Relaxed point defects in CdPbP8As4Sb2 (Pnma)

Each is one defect in a periodic cell, named by the atoms that it adds and removes. Nearby atoms may have rearranged, and its site needn't be the most stable one. Unless it was free, the lattice is the bulk crystal's, which may come from another functional.

One interstitial H atom (As16Cd4HP32Pb4Sb8, charge +1), loosely relaxed in r2SCAN:
65
Lattice="0 10.3694 0 0 0 11.5011 13.5595 0 0" pbc="T T T"
Cd 11.082 7.787 0.319
P 7.849 2.59 1.018
P 7.749 6.078 0.974
P 7.753 9.474 0.973
Pb 2.228 7.755 1.18
Sb 1.999 0.481 1.451
Sb 2.016 4.668 1.48
As 9.232 0.81 1.694
As 9.226 4.371 1.7
P 8.943 7.775 1.74
As 12.975 0.798 1.812
H 5.036 2.591 1.85
As 12.986 4.362 1.821
P 13.092 7.762 2.016
P 5.908 6.129 2.314
P 5.911 9.438 2.317
P 6.268 2.596 2.576
P 12.752 2.583 3.344
P 12.679 6.09 3.404
P 12.683 9.448 3.4
P 6.339 7.788 3.729
As 6.202 0.725 3.989
As 2.402 0.835 4.033
As 6.192 4.481 3.988
P 2.144 7.773 3.98
As 2.397 4.344 4.065
Sb 8.816 0.527 4.289
Sb 8.802 4.678 4.296
Pb 9.088 7.786 4.524
P 0.971 2.582 4.684
P 0.949 6.08 4.769
P 0.959 9.476 4.756
Cd 4.269 7.766 5.413
Cd 9.233 2.601 6.158
P 12.587 0.892 6.731
P 12.595 4.292 6.718
P 12.58 7.788 6.803
Pb 4.432 2.582 6.976
Sb 4.737 5.677 7.233
Sb 4.728 9.853 7.235
As 11.145 6.029 7.413
As 11.14 9.532 7.444
P 11.403 2.597 7.505
As 7.322 5.976 7.578
As 7.317 9.556 7.576
P 7.171 2.581 7.775
P 0.858 0.924 8.091
P 0.861 4.277 8.086
P 0.792 7.786 8.15
P 7.568 7.771 9.097
P 7.621 0.915 9.158
P 7.623 4.254 9.161
P 0.427 2.608 9.47
P 4.587 2.592 9.749
As 0.537 6.003 9.668
As 0.548 9.576 9.677
As 4.35 6.027 9.821
As 4.342 9.528 9.821
Sb 11.507 5.702 9.999
Sb 11.522 9.89 10.027
Pb 11.285 2.615 10.292
P 5.79 7.778 10.432
P 5.784 0.896 10.513
P 5.789 4.285 10.514
Cd 2.433 2.583 11.147

One interstitial H atom (As16Cd4HP32Pb4Sb8, charge -1), loosely relaxed in r2SCAN:
65
Lattice="0 10.3694 0 0 0 11.5011 13.5595 0 0" pbc="T T T"
Cd 11.007 7.803 0.377
P 7.673 6.101 0.947
P 7.546 9.489 0.865
P 7.898 2.637 1.038
Pb 2.302 7.752 1.188
Sb 2.107 0.486 1.466
Sb 2.064 4.651 1.47
P 8.78 7.868 1.602
As 9.178 4.473 1.664
As 13.082 0.793 1.823
As 9.563 1.165 1.777
As 13.038 4.343 1.843
P 13.12 7.751 2.001
H 10.441 2.355 2.341
P 6.072 2.614 2.324
P 5.883 6.118 2.33
P 5.862 9.447 2.273
P 12.837 2.567 3.379
P 12.724 6.086 3.407
P 12.739 9.44 3.393
P 6.335 7.815 3.685
As 6.238 0.849 3.852
As 6.21 4.371 3.891
P 2.201 7.763 3.976
As 2.503 0.812 4.051
As 2.489 4.351 4.05
Sb 8.816 0.527 4.232
Sb 8.779 4.725 4.27
Pb 9.106 7.832 4.341
P 1.079 2.578 4.674
P 1.018 9.467 4.741
P 1.01 6.068 4.751
Cd 4.357 7.761 5.373
Cd 9.24 2.586 6.06
P 12.595 4.288 6.748
P 12.587 0.904 6.759
P 12.583 7.79 6.825
Pb 4.589 2.537 6.86
Sb 4.806 5.627 7.11
Sb 4.781 9.831 7.209
As 11.147 6.031 7.436
P 11.38 2.601 7.512
As 11.139 9.536 7.456
As 7.369 5.971 7.596
As 7.363 9.517 7.608
P 7.244 2.556 7.782
P 0.844 0.929 8.129
P 0.849 4.277 8.125
P 0.779 7.789 8.189
P 7.637 0.889 9.186
P 7.616 4.24 9.177
P 7.541 7.747 9.155
P 0.42 2.61 9.513
P 4.592 2.559 9.665
As 0.53 6.005 9.709
As 4.323 5.981 9.673
As 0.536 9.581 9.717
As 4.336 9.509 9.78
Sb 11.499 5.728 10.029
Sb 11.51 9.878 10.046
Pb 11.262 2.621 10.299
P 5.718 7.726 10.443
P 5.777 0.876 10.504
P 5.742 4.268 10.47
Cd 2.504 2.575 11.134

One interstitial H atom (As16Cd4HP32Pb4Sb8, atomic moments summing to 0.4 μB), loosely relaxed in r2SCAN:
65
Lattice="0 10.3694 0 0 0 11.5011 13.5595 0 0" pbc="T T T"
Cd 11.051 7.77 0.344
P 7.827 2.523 0.964
P 7.688 6.052 1.019
P 7.754 9.471 0.959
Pb 2.277 7.745 1.181
Sb 2.02 0.479 1.442
Sb 2.022 4.658 1.467
As 9.248 0.796 1.654
As 9.175 4.347 1.709
P 8.909 7.751 1.749
As 12.994 0.794 1.799
H 5.084 2.493 1.794
As 12.99 4.361 1.811
P 13.113 7.758 1.996
P 5.918 9.504 2.294
P 5.878 6.154 2.421
P 6.281 2.627 2.53
P 12.764 2.579 3.333
P 12.692 6.093 3.392
P 12.697 9.442 3.383
P 6.322 7.86 3.729
As 6.199 0.781 3.94
As 2.421 0.831 4.023
P 2.162 7.768 3.975
As 2.417 4.343 4.052
As 6.127 4.644 4.201
Sb 8.798 0.554 4.269
Sb 8.758 4.717 4.308
Pb 9.038 7.812 4.537
P 0.988 2.579 4.667
P 0.971 9.472 4.739
P 0.962 6.075 4.753
Cd 4.302 7.763 5.396
Cd 9.225 2.627 6.109
P 12.565 0.892 6.74
P 12.578 4.288 6.725
P 12.561 7.787 6.812
Pb 4.49 2.568 6.951
Sb 4.758 5.677 7.218
Sb 4.719 9.83 7.242
As 11.127 6.025 7.42
P 11.377 2.596 7.505
As 11.12 9.53 7.457
As 7.339 5.985 7.598
As 7.309 9.531 7.565
P 7.201 2.575 7.764
P 0.839 0.923 8.095
P 0.848 4.273 8.086
P 0.778 7.786 8.152
P 7.638 0.895 9.135
P 7.577 7.774 9.135
P 7.64 4.244 9.165
P 0.414 2.607 9.476
P 4.615 2.581 9.737
As 0.535 6 9.669
As 0.538 9.575 9.683
As 4.367 6.01 9.846
As 4.36 9.524 9.838
Sb 11.505 5.701 10.004
Sb 11.511 9.878 10.041
Pb 11.255 2.613 10.296
P 5.814 0.885 10.507
P 5.808 4.271 10.527
P 5.795 7.768 10.465
Cd 2.457 2.577 11.123
